Relaxed point defects in TaNb2W2 (Cmcm)

Each is one defect in a periodic cell, named by the atoms that it adds and removes. Nearby atoms may have rearranged, and its site needn't be the most stable one. Unless it was free, the lattice is the bulk crystal's, which may come from another functional.

La in place of one Ta atom (LaNb24Ta11W24), relaxed in r2SCAN:
60
Lattice="-9.7071 0 0 3.2357 0 9.198 8.0893 11.445 0" pbc="T T T"
W -8.06 1.092 1.147
W -4.852 1.113 1.149
Ta -6.42 3.363 1.148
Nb -4.856 5.778 1.149
Nb 1.632 5.815 1.146
W -0.002 8.043 1.15
W 3.236 8.025 1.146
Nb 1.621 10.295 1.146
W -1.644 1.09 1.154
Ta -3.285 3.364 1.152
La 0.008 3.536 1.152
Nb -1.644 5.824 1.152
W -3.238 8.033 1.153
Nb -1.617 10.302 1.151
Nb 4.852 10.295 1.151
Nb 3.235 5.669 3.441
Ta 1.621 8.076 3.45
Ta 4.851 8.06 3.45
W 3.235 10.306 3.45
Nb -6.47 1.126 3.451
Nb -3.233 1.125 3.451
Nb 0.002 1.118 3.464
W -4.852 3.4 3.459
W -1.649 3.411 3.494
W 1.652 3.411 3.497
Nb -3.238 5.667 3.454
Nb -0.003 5.715 3.516
Ta -1.624 8.074 3.459
W 0.001 10.311 3.454
W 6.473 10.303 3.456
W -4.852 1.118 5.742
Ta -3.235 3.376 5.749
Ta 3.239 3.375 5.741
Nb 1.615 5.79 5.75
Nb 4.857 5.783 5.729
W -0.001 8.037 5.749
W 3.235 8.036 5.747
Nb 4.853 10.296 5.744
W -1.616 1.117 5.754
W 1.619 1.116 5.75
Ta 0 3.375 5.758
Nb -1.622 5.782 5.768
W 6.471 8.035 5.751
Nb 1.618 10.306 5.751
Nb 8.089 10.301 5.75
Nb -3.235 1.125 8.044
Nb 0.003 1.124 8.05
Nb 3.237 1.118 8.036
W -1.619 3.399 8.038
W 1.586 3.41 8.003
W 4.885 3.409 8.002
Nb 3.231 5.714 7.981
Nb 6.472 5.668 8.046
Ta 1.613 8.075 8.045
Ta 4.856 8.073 8.039
Ta 8.089 8.063 8.048
W 3.238 10.311 8.039
W 6.472 10.306 8.045
W 9.708 10.304 8.047
Nb -0.003 5.668 8.056

La in place of one Nb atom (LaNb23Ta12W24), relaxed in r2SCAN:
60
Lattice="-9.7071 0 0 3.2357 0 9.198 8.0893 11.445 0" pbc="T T T"
W -4.85 1.126 1.147
Ta -6.442 3.335 1.148
Nb -4.829 5.777 1.148
La 1.612 5.77 1.147
W 3.266 8.1 1.146
Nb 1.615 10.322 1.149
Nb 4.858 10.312 1.147
W -8.089 1.124 1.151
W -1.619 1.129 1.152
Ta -0.021 3.331 1.155
Ta -3.234 3.371 1.15
Nb -1.642 5.774 1.151
W -3.237 8.038 1.15
W -0.036 8.094 1.152
Nb -1.623 10.309 1.152
W -4.853 3.407 3.449
Nb -3.238 5.667 3.442
W 6.472 10.316 3.45
Nb -6.465 1.132 3.46
Nb -3.234 1.142 3.452
Nb -0.002 1.127 3.46
W -1.615 3.404 3.455
W 1.621 3.375 3.478
Nb -0.025 5.657 3.498
Nb 3.259 5.657 3.493
Ta -1.622 8.07 3.457
Ta 1.614 8.099 3.475
Ta 4.85 8.072 3.45
W -0.002 10.323 3.461
W 3.237 10.328 3.453
W -1.617 1.128 5.747
W 1.618 1.128 5.749
Ta -3.23 3.378 5.736
Ta 3.239 3.373 5.749
Nb -1.618 5.778 5.748
Nb 1.615 5.774 5.747
Nb 4.856 5.778 5.75
W 3.234 8.041 5.747
W 6.471 8.04 5.741
Nb 4.853 10.308 5.744
W -4.852 1.131 5.752
Ta 0.001 3.377 5.761
W -0.003 8.038 5.758
Nb 1.616 10.305 5.75
Nb 8.088 10.307 5.751
Nb -3.231 1.133 8.035
Nb 0.002 1.142 8.044
Nb 3.232 1.126 8.043
W -1.618 3.407 8.043
W 1.621 3.404 8.049
W 4.858 3.376 8.021
Nb 3.212 5.659 8.002
Nb 6.497 5.656 8.001
Ta 1.617 8.069 8.045
Ta 4.849 8.102 8.022
Ta 8.089 8.074 8.042
W 3.235 10.323 8.04
W 6.472 10.33 8.037
W 9.707 10.315 8.048
Nb 0.001 5.665 8.055

La in place of one W atom (LaNb24Ta12W23), relaxed in r2SCAN:
60
Lattice="-9.7071 0 0 3.2357 0 9.198 8.0893 11.445 0" pbc="T T T"
W -8.09 1.131 1.149
W -4.855 1.136 1.149
Ta -6.461 3.365 1.148
Ta 0.005 3.373 1.15
Nb 1.682 5.711 1.145
Nb -4.854 5.775 1.148
La -0.006 7.762 1.146
W 3.273 8.062 1.146
Nb 1.641 10.341 1.145
Nb 4.852 10.329 1.149
W -1.613 1.14 1.152
Ta -3.243 3.368 1.153
Nb -1.677 5.707 1.157
W -3.273 8.058 1.154
Nb -1.649 10.34 1.155
W -4.855 3.416 3.449
Nb 3.242 5.665 3.447
W 3.235 10.336 3.446
Nb 0 1.148 3.456
Nb -6.472 1.153 3.453
Nb -3.236 1.15 3.456
W -1.617 3.402 3.461
W 1.62 3.407 3.457
Nb 0.005 5.647 3.515
Nb -3.239 5.66 3.458
Ta -1.677 8.086 3.524
Ta 1.679 8.081 3.523
Ta 4.851 8.075 3.456
W -0.002 10.331 3.454
W 6.473 10.334 3.451
W 1.617 1.134 5.743
Ta -3.236 3.377 5.747
Ta 0.001 3.381 5.749
Nb 1.618 5.764 5.749
Nb 4.857 5.767 5.722
W 3.241 8.046 5.745
W 6.471 8.046 5.748
Nb 1.616 10.33 5.748
Nb 4.85 10.327 5.738
W -4.854 1.137 5.753
W -1.619 1.14 5.751
Ta 3.237 3.381 5.751
Nb -1.621 5.768 5.775
W -0.005 8.043 5.755
Nb 8.089 10.326 5.759
Nb 3.234 1.147 8.042
Nb -3.238 1.153 8.042
Nb 0.002 1.151 8.043
W -1.617 3.416 8.048
W 1.617 3.402 8.043
W 4.856 3.406 8.036
Nb 3.239 5.647 7.983
Nb 6.477 5.666 8.039
Ta 1.556 8.081 7.974
Ta 4.913 8.087 7.973
Ta 8.089 8.076 8.041
W 3.234 10.331 8.043
W 6.469 10.338 8.046
Nb -0.004 5.661 8.052
W 9.707 10.335 8.05
